Relaxed structures from a DFT study of AlI adsorbed on Mo(321)

They can include metastable forms and reference structures, such as a clean host or a free molecule. Learned potentials proposed many of the starting structures, and made any amorphous part.

A slab (AlIMo66), relaxed in rev-vdW-DF2 with the first 30 atoms held:
68
Lattice="9.9571 0 0 -1.9914 11.1768 0 0 0 25" pbc="T T F"
Mo 0 0 6
Mo 7.966 1.863 6
Mo 5.974 3.726 6
Mo 3.983 5.588 6
Mo 1.991 7.451 6
Mo 0 9.314 6
Mo 2.987 0.532 6.841
Mo 0.996 2.395 6.841
Mo 8.961 4.258 6.841
Mo 6.97 6.121 6.841
Mo 4.978 7.983 6.841
Mo 2.987 9.846 6.841
Mo 5.974 1.065 7.683
Mo 3.983 2.927 7.683
Mo 1.991 4.79 7.683
Mo 0 6.653 7.683
Mo 7.966 8.516 7.683
Mo 5.974 10.379 7.683
Mo 8.961 1.597 8.525
Mo 6.97 3.46 8.525
Mo 4.978 5.322 8.525
Mo 2.987 7.185 8.525
Mo 0.996 9.048 8.525
Mo -0.996 10.911 8.525
Mo 3.983 0.266 9.366
Mo 1.991 2.129 9.366
Mo 0 3.992 9.366
Mo 7.966 5.854 9.366
Mo 5.974 7.717 9.366
Mo 3.983 9.58 9.366
Mo 6.99 0.798 10.213
Mo 4.998 2.659 10.217
Mo 3.005 4.52 10.229
Mo 1.016 6.372 10.221
Mo -0.981 8.241 10.197
Mo 6.992 10.11 10.213
Mo 0.044 1.311 11.064
Mo 8.008 3.172 11.069
Mo 6.013 5.034 11.071
Mo 4.018 6.891 11.068
Mo 2.033 8.752 11.057
Mo 0.041 10.623 11.064
Mo 3.028 1.83 11.913
Mo 1.039 3.704 11.918
Mo -0.967 5.567 11.916
Mo 6.974 7.447 11.866
Mo 5.03 9.309 11.889
Mo 3.026 11.161 11.912
Mo -0.034 7.974 12.695
Mo 7.983 0.53 12.772
Mo 6.001 2.389 12.771
Mo 4.008 4.233 12.791
Mo 2.023 6.093 12.848
Mo 7.973 9.838 12.752
Mo 0.969 1.069 13.483
Mo 8.93 2.941 13.486
Mo 6.956 4.834 13.478
Mo 4.981 6.666 13.477
Mo 3.015 8.54 13.49
Mo 0.96 10.371 13.535
Mo 3.967 1.56 14.227
Mo 5.984 9.031 14.218
Mo 3.956 10.904 14.228
Mo 1.963 3.416 14.252
Mo 0.009 5.238 14.291
Mo 7.967 7.217 14.28
Al 1.085 7.784 15.025
I -0.711 6.512 16.792

A slab (AlIMo66), relaxed in rev-vdW-DF2 with the first 30 atoms held:
68
Lattice="9.9571 0 0 -1.9914 11.1768 0 0 0 25" pbc="T T F"
Mo 0 0 6
Mo 7.966 1.863 6
Mo 5.974 3.726 6
Mo 3.983 5.588 6
Mo 1.991 7.451 6
Mo 0 9.314 6
Mo 2.987 0.532 6.841
Mo 0.996 2.395 6.841
Mo 8.961 4.258 6.841
Mo 6.97 6.121 6.841
Mo 4.978 7.983 6.841
Mo 2.987 9.846 6.841
Mo 5.974 1.065 7.683
Mo 3.983 2.927 7.683
Mo 1.991 4.79 7.683
Mo 0 6.653 7.683
Mo 7.966 8.516 7.683
Mo 5.974 10.379 7.683
Mo 8.961 1.597 8.525
Mo 6.97 3.46 8.525
Mo 4.978 5.322 8.525
Mo 2.987 7.185 8.525
Mo 0.996 9.048 8.525
Mo -0.996 10.911 8.525
Mo 3.983 0.266 9.366
Mo 1.991 2.129 9.366
Mo 0 3.992 9.366
Mo 7.966 5.854 9.366
Mo 5.974 7.717 9.366
Mo 3.983 9.58 9.366
Mo 6.988 0.793 10.222
Mo 5.001 2.653 10.22
Mo 3.008 4.519 10.212
Mo 1.015 6.386 10.21
Mo -0.97 8.247 10.221
Mo 6.993 10.106 10.22
Mo 0.033 1.31 11.042
Mo 8.009 3.167 11.077
Mo 6.014 5.029 11.073
Mo 4.022 6.9 11.066
Mo 2.029 8.764 11.079
Mo 0.037 10.618 11.06
Mo 3.028 1.854 11.918
Mo 1.019 3.723 11.89
Mo -0.954 5.572 11.898
Mo 7.011 7.425 11.902
Mo 5.016 9.296 11.912
Mo 3.016 11.162 11.903
Mo 8.008 0.522 12.752
Mo 6.004 2.362 12.793
Mo 4.013 4.238 12.771
Mo 2.017 6.108 12.766
Mo 0.027 7.972 12.773
Mo 7.981 9.815 12.769
Mo 0.954 1.076 13.43
Mo 8.957 2.965 13.491
Mo 6.943 4.8 13.487
Mo 4.946 6.668 13.487
Mo 2.975 8.498 13.483
Mo 0.972 10.405 13.53
Mo -0.007 5.316 14.232
Mo 7.942 7.15 14.218
Mo 5.967 9.012 14.228
Mo 3.994 10.87 14.221
Mo 3.975 1.654 14.299
Mo 2.017 3.525 14.274
Al 1.683 1.346 15.865
I 2.106 10.652 16.332
